Relaxed structures: C2/c Nb2O5(100) on I4/mmm Ba2ZrO4(110)

3 cells of Nb2O5(100) on 2 of Ba2ZrO4(110), with [011] along [1-1-1]; the film is strained by +0.6% and −2.5% in the plane and +0.7% along its normal. The learned potential PET-MAD placed the film on the substrate, for up to three pairs of terminations. DFT then relaxed up to 6 Å on each side of the interface, with the rest of the substrate held and the rest of the film rigid, and the same atoms of each slab alone.

The interface (28 Ba, 36 Nb, 146 O and 14 Zr atoms), relaxed in r2SCAN+rVV10:
224
Lattice="2.9569 6.7154 0 -8.8706 6.7154 0 0 0 53.76" pbc="T T F"
O -4.885 6.72 7.407
O 1.029 6.72 7.407
O 0.184 2.02 8.439
O -2.772 4.699 8.428
Zr -3.233 6.717 8.449
Zr 2.681 6.717 8.449
O -2.773 8.736 8.439
O -5.729 11.415 8.428
Ba -6.04 4.666 8.483
Ba -0.126 4.666 8.483
Ba -6.041 8.771 8.487
Ba -0.127 8.771 8.487
O -7.26 6.716 9.828
O -1.346 6.716 9.828
O -4.276 6.713 10.125
O 1.638 6.713 10.125
Ba 0.011 1.976 11.445
O -5.917 4.588 11.392
O -0.003 4.588 11.392
Ba -2.942 4.741 11.446
Zr -5.942 6.715 11.4
Zr -0.029 6.715 11.4
Ba -2.946 8.691 11.445
O -5.91 8.842 11.392
O 0.004 8.842 11.392
Ba -5.899 11.457 11.446
O -7.392 6.715 12.909
O -4.435 6.715 12.909
O -1.478 6.715 12.909
O 1.478 6.715 12.909
Zr 0 0 14.387
O 0 2.119 14.387
O -2.957 4.597 14.387
Ba -5.914 4.733 14.387
Ba 0 4.733 14.387
Zr -2.957 6.715 14.387
Ba -5.914 8.698 14.387
Ba 0 8.698 14.387
O -2.957 8.834 14.387
O -5.914 11.312 14.387
O -7.392 6.715 15.866
O -4.435 6.715 15.866
O -1.478 6.715 15.866
O 1.478 6.715 15.866
Ba 0 1.982 17.344
O -5.914 4.597 17.344
O 0 4.597 17.344
Ba -2.957 4.733 17.344
Zr -5.914 6.715 17.344
Zr 0 6.715 17.344
Ba -2.957 8.698 17.344
O -5.914 8.834 17.344
O 0 8.834 17.344
Ba -5.914 11.448 17.344
O -7.392 6.715 18.823
O -4.435 6.715 18.823
O -1.478 6.715 18.823
O 1.478 6.715 18.823
Zr 0 0 20.301
O 0 2.119 20.301
O -2.957 4.597 20.301
Ba -5.914 4.733 20.301
Ba 0 4.733 20.301
Zr -2.957 6.715 20.301
Ba -5.914 8.698 20.301
Ba 0 8.698 20.301
O -2.957 8.834 20.301
O -5.914 11.312 20.301
O -7.392 6.715 21.78
O -4.435 6.715 21.78
O -1.478 6.715 21.78
O 1.478 6.715 21.78
O -5.916 8.876 23.014
Ba 0.022 1.995 23.097
Ba -5.88 11.415 23.083
Ba -2.947 8.752 23.217
O -0.06 8.808 23.249
O 0.033 4.598 23.293
O -5.931 4.683 23.275
Ba -2.975 4.742 23.27
Zr -0.021 6.699 23.317
Zr -5.91 6.806 23.277
O -4.285 6.783 24.57
O 1.633 6.946 24.669
O -7.295 7.079 24.839
O -1.275 6.614 25.006
O -5.444 11.33 25.631
O -2.65 8.786 25.973
Ba -5.797 4.658 26.1
O -2.981 4.687 26.081
Zr -5.932 13.193 26.069
Zr -3.107 6.825 26.201
Ba -0.018 8.607 26.31
Ba -6.169 9.082 26.438
Ba -0.422 4.463 26.55
O 0.237 1.518 27.143
O -5.026 7.033 27.15
O 1.434 5.942 27.379
O -2.878 6.773 28.334
O 1.354 3.439 28.55
O -5.181 11.585 28.624
O -1.47 2.831 28.669
O -5.531 5.15 28.778
O -0.575 7.889 28.793
O -4.529 9.008 29.045
Nb 0.183 1.982 29.133
Nb -5.125 7.12 29.092
Nb 1.899 5.268 29.192
O -6.863 7.605 29.225
O -0.159 5.34 29.398
Nb -3.724 10.659 29.645
Nb -1.758 6.175 29.701
O 2.275 7.07 29.68
Nb -3.194 2.693 29.806
O -2.813 4.633 29.883
O -2.097 9.692 29.979
O -4.521 6.868 30.994
O 0.353 2.489 31.069
O -6.642 11.392 31.083
O -1.769 7.103 31.338
O -3.878 11.438 31.33
O -2.529 2.125 31.421
O -4.223 4.025 32.515
O -1.477 4.637 32.493
O -8.454 6.866 32.541
O -6.18 8.474 32.486
O -3.502 9.067 32.53
O 0.697 6.287 32.57
Nb -4.447 7.549 32.779
Nb -7.951 8.796 32.808
Nb -6.416 12.034 32.837
Nb -2.419 3.205 33.023
Nb -1.008 6.615 33.022
Nb -3.001 11.014 33.004
O 1.12 3.845 33.701
O -5.761 6.079 33.712
O -3.037 6.514 33.746
O -1.021 2.098 33.756
O -0.85 8.364 33.799
O -5.005 11.005 33.753
O -0.777 5.678 34.849
O -7.676 7.916 34.849
O -2.748 10.155 34.849
O -2.946 3.881 34.854
O 1.982 6.12 34.854
O -4.918 8.358 34.854
Nb -0.803 1.173 35.668
Nb 0.632 4.61 35.676
Nb -2.774 5.65 35.668
Nb -6.267 6.848 35.676
Nb -1.339 9.087 35.676
Nb -4.745 10.127 35.668
O -0.323 3.124 36.048
O -2.295 7.601 36.048
O -4.266 12.078 36.048
O -4.511 5.923 36.06
O 0.417 8.162 36.06
O -6.482 10.4 36.06
O -0.138 0.756 37.406
O -4.159 3.175 37.405
O -2.11 5.233 37.406
O 0.769 5.413 37.405
O -6.13 7.651 37.405
O -4.081 9.71 37.406
O -1.746 2.488 38.747
O -3.718 6.965 38.747
O -5.689 11.442 38.747
O 0.969 3.042 38.761
O -5.931 5.281 38.761
O -1.003 7.519 38.761
Nb 0.009 1.561 39.135
Nb -3.481 2.758 39.139
Nb 1.447 4.996 39.139
Nb -1.962 6.038 39.135
Nb -5.452 7.235 39.139
Nb -3.933 10.515 39.135
O -3.315 4.522 39.955
O -0.556 4.963 39.957
O 1.613 6.761 39.955
O -7.456 7.201 39.957
O -5.286 8.999 39.955
O -2.528 9.44 39.957
O -0.487 2.312 41.064
O 1.683 4.109 41.058
O -5.217 6.348 41.058
O -2.458 6.789 41.064
O -0.289 8.586 41.058
O -4.429 11.266 41.064
Nb -0.32 4.074 41.865
Nb -3.814 5.262 41.878
Nb -7.219 6.312 41.865
Nb 1.114 7.501 41.878
Nb -2.291 8.551 41.865
Nb -5.785 9.739 41.878
O -4.775 3.797 42.265
O -2.053 4.351 42.275
O 0.153 6.035 42.265
O 2.875 6.59 42.275
O -6.747 8.274 42.265
O -4.025 8.828 42.275
O -1.686 1.578 43.617
O 0.36 3.68 43.605
O -6.54 5.918 43.605
O -3.658 6.054 43.617
O -1.612 8.157 43.605
O -5.629 10.531 43.617
Nb -1.373 1.118 45.416
O -3.774 3.685 45.426
Nb 0.229 4.248 45.398
Nb -3.345 5.595 45.416
O 1.154 5.923 45.426
Nb -6.671 6.487 45.398
O -5.746 8.162 45.426
Nb -1.743 8.725 45.398
Nb -5.316 10.072 45.416
O -1.46 5.112 45.496
O -8.359 7.351 45.496
O -3.431 9.589 45.496
O -0.769 2.746 46.186
O -5.071 5.781 46.237
O -2.74 7.223 46.186
O -0.143 8.019 46.237
O -7.042 10.258 46.237
O -4.712 11.7 46.186

The strained slab of C2/c Nb2O5(100) alone (36 Nb and 90 O atoms), relaxed in r2SCAN+rVV10:
126
Lattice="2.9569 6.7154 0 -8.8706 6.7154 0 0 0 30.72" pbc="T T F"
O -3.151 7.113 6.546
O -1.183 2.657 6.561
O 1.45 3.377 6.582
O -5.452 5.613 6.579
O -0.524 7.856 6.584
O -5.127 11.607 6.559
O 0.123 5.511 7.32
O -6.774 7.749 7.329
O -4.451 9.177 7.334
Nb 0.347 1.894 7.373
Nb -2.978 2.749 7.37
O -2.489 4.696 7.383
Nb 1.952 5.002 7.356
Nb -1.628 6.356 7.375
O 2.44 6.944 7.361
Nb -4.946 7.248 7.351
O -1.845 9.987 7.36
Nb -3.587 10.852 7.371
O -2.623 2.299 9.174
O 0.241 2.49 9.171
O -4.597 6.801 9.157
O -1.733 6.962 9.171
O -6.571 11.27 9.163
O -3.705 11.441 9.17
O -4.237 4.038 10.503
O -1.52 4.601 10.508
O 0.691 6.276 10.505
O -8.421 6.841 10.509
O -6.208 8.516 10.505
O -3.492 9.079 10.509
Nb 0.919 2.086 10.899
Nb -2.483 3.124 10.889
Nb -1.053 6.563 10.899
Nb -4.455 7.601 10.885
Nb -3.023 11.039 10.899
Nb -6.425 12.079 10.886
O -1.067 2.048 11.717
O 1.1 3.847 11.714
O -5.799 6.085 11.712
O -3.04 6.524 11.715
O -0.872 8.323 11.715
O -5.01 11.002 11.715
O -2.963 3.874 12.819
O -0.794 5.671 12.814
O 1.965 6.113 12.819
O -7.693 7.909 12.814
O -4.935 8.351 12.819
O -2.765 10.148 12.814
Nb -0.82 1.166 13.633
Nb 0.615 4.603 13.64
Nb -2.791 5.643 13.633
Nb -6.284 6.841 13.64
Nb -1.356 9.08 13.64
Nb -4.762 10.12 13.633
O -0.34 3.117 14.012
O -4.528 5.916 14.025
O -2.312 7.594 14.012
O 0.4 8.155 14.025
O -6.499 10.393 14.025
O -4.283 12.071 14.012
O -0.155 0.749 15.371
O -4.176 3.167 15.369
O -2.126 5.226 15.371
O 0.752 5.406 15.369
O -6.147 7.644 15.369
O -4.098 9.703 15.371
O -1.763 2.481 16.711
O 0.952 3.035 16.726
O -5.948 5.274 16.726
O -3.735 6.958 16.711
O -1.02 7.512 16.726
O -5.706 11.435 16.711
Nb -0.008 1.554 17.1
Nb -3.498 2.751 17.104
Nb 1.43 4.989 17.104
Nb -1.979 6.031 17.1
Nb -5.469 7.228 17.104
Nb -3.95 10.508 17.1
O -3.332 4.516 17.919
O -0.573 4.956 17.922
O 1.597 6.754 17.919
O -7.473 7.194 17.922
O -5.303 8.992 17.919
O -2.545 9.433 17.922
O -0.504 2.305 19.028
O 1.666 4.102 19.023
O -5.234 6.34 19.023
O -2.475 6.782 19.028
O -0.306 8.579 19.023
O -4.446 11.259 19.028
Nb -0.337 4.067 19.83
Nb -3.831 5.255 19.843
Nb -7.236 6.305 19.83
Nb 1.097 7.494 19.843
Nb -2.308 8.544 19.83
Nb -5.802 9.732 19.843
O -4.792 3.79 20.23
O -2.07 4.344 20.24
O 0.136 6.028 20.23
O 2.858 6.582 20.24
O -6.764 8.267 20.23
O -4.042 8.821 20.24
O -1.703 1.571 21.582
O 0.343 3.673 21.57
O -6.557 5.911 21.57
O -3.675 6.048 21.582
O -1.629 8.15 21.57
O -5.646 10.524 21.582
Nb -1.39 1.111 23.38
O -3.791 3.678 23.391
Nb 0.212 4.241 23.363
Nb -3.362 5.588 23.38
O 1.137 5.916 23.391
Nb -6.688 6.48 23.363
O -5.763 8.155 23.391
Nb -1.76 8.718 23.363
Nb -5.333 10.065 23.38
O -1.477 5.105 23.461
O -8.376 7.344 23.461
O -3.448 9.582 23.461
O -0.786 2.739 24.151
O -5.088 5.774 24.201
O -2.757 7.215 24.151
O -0.16 8.012 24.201
O -7.059 10.251 24.201
O -4.729 11.693 24.151
